Relaxed surfaces of SrTiO3 (I4/mcm)

Miller indices refer to the conventional cell with roughly a = 5.5 Å, c = 7.8 Å. A slab's termination, or an adsorbate's site, needn't be the most stable one. Unless it was free, the lattice is the bulk crystal's, which may come from another functional.

A (211) slab (30 O, 10 Sr and 10 Ti atoms), relaxed in r2SCAN+rVV10+U with the first 16 atoms held:
50
Lattice="5.5179 0 0 -2.7213 9.1466 0 0 0 27.1423" pbc="T T F"
Ti 2.797 7.49 11.81
Sr 2.784 4.165 12.397
O -0.087 4.267 12.445
O -1.336 8.738 12.397
O 1.423 8.67 12.541
Ti 2.772 0.84 12.984
O 1.398 2.156 13.427
O 2.909 6.559 13.523
O 4.157 2.088 13.571
Sr 0.038 6.661 13.571
Ti 0.025 3.336 14.158
Sr 0.013 0.011 14.745
O 1.411 4.585 14.745
O 2.659 0.113 14.793
O 4.17 4.517 14.889
Ti 2.797 5.833 15.332
O 2.891 7.904 7.385
Sr 0.074 3.471 7.845
O 2.639 3.66 7.809
Ti 0.007 0.14 8.417
O 4.175 1.394 8.483
O 1.45 1.234 8.723
O 0.116 5.729 8.829
Sr 2.785 5.926 8.82
Ti 2.796 2.607 9.271
O 4.185 3.722 10.037
O 2.647 8.465 10.068
O 1.368 3.651 10.164
Sr 0.026 8.379 10.158
Ti 0.04 5.05 10.544
O 2.896 1.531 11.147
O -1.363 6.353 11.052
O 1.419 6.274 11.199
Sr 0.009 1.77 11.289
O 1.427 7.114 15.781
O 0.182 2.374 15.893
Sr 2.814 2.406 15.876
O -1.371 7.046 15.963
Ti 0.073 8.282 16.733
Sr 0.03 5.017 17.036
O 4.224 0.397 17.185
O 2.633 5.036 17.153
O 1.351 0.343 17.365
Ti 0.062 1.702 17.586
O 4.19 2.978 18.11
O 0.183 7.226 18.158
Sr 2.815 7.321 18.318
O 1.246 2.96 18.421
Ti 2.769 3.993 18.7
O 2.965 5.316 19.778

A (103) slab (30 O, 10 Sr and 10 Ti atoms), relaxed in r2SCAN+rVV10+U with the first 16 atoms held:
50
Lattice="5.5053 0 0 -2.7527 9.1372 0 0 0 27.2776" pbc="T T F"
Ti 2.753 4.162 11.872
O 1.264 3.019 12.412
O 4.016 2.816 12.509
O 0 7.486 12.461
Sr 2.753 7.486 12.461
Ti 0 1.674 13.05
O 1.489 0.532 13.591
Sr 0 4.998 13.639
O 2.753 4.998 13.639
O 4.242 0.328 13.687
Ti 0 8.323 14.228
O 0 2.511 14.817
Sr 2.753 2.511 14.817
O -1.489 7.181 14.769
O 1.264 6.977 14.865
Ti 2.753 5.835 15.406
O 2.657 3.636 7.428
Ti 2.791 2.286 8.484
O 4.363 1.371 8.804
Sr 2.722 5.622 8.884
O 1.426 1.137 8.952
O -0.007 5.563 9.014
Ti -0.01 0.035 9.609
O 1.319 7.952 9.931
O -1.542 7.746 10.017
O 2.78 3.277 10.078
Sr 0.009 3.344 10.161
Ti -0.012 6.592 10.465
O 1.508 5.466 11.216
Sr 2.752 0.711 11.324
O -0.01 0.786 11.272
O -1.284 5.279 11.34
Sr -0.022 0.113 15.938
O -1.258 4.748 15.987
O 0.027 9.098 16.037
O 1.515 4.512 16.09
Ti -0.007 3.398 16.672
O 4.014 2.204 17.121
Sr 0.006 6.741 17.072
O 1.207 1.928 17.221
O 2.738 6.746 17.191
Ti 2.749 0.977 17.963
O 0.011 4.138 18.374
Sr 2.745 4.299 18.413
O 1.566 8.985 18.544
O -1.134 8.598 18.611
Ti 2.818 7.64 18.811
Sr 0.01 1.895 19.413
O 2.679 2.009 19.449
O 2.686 6.292 19.88
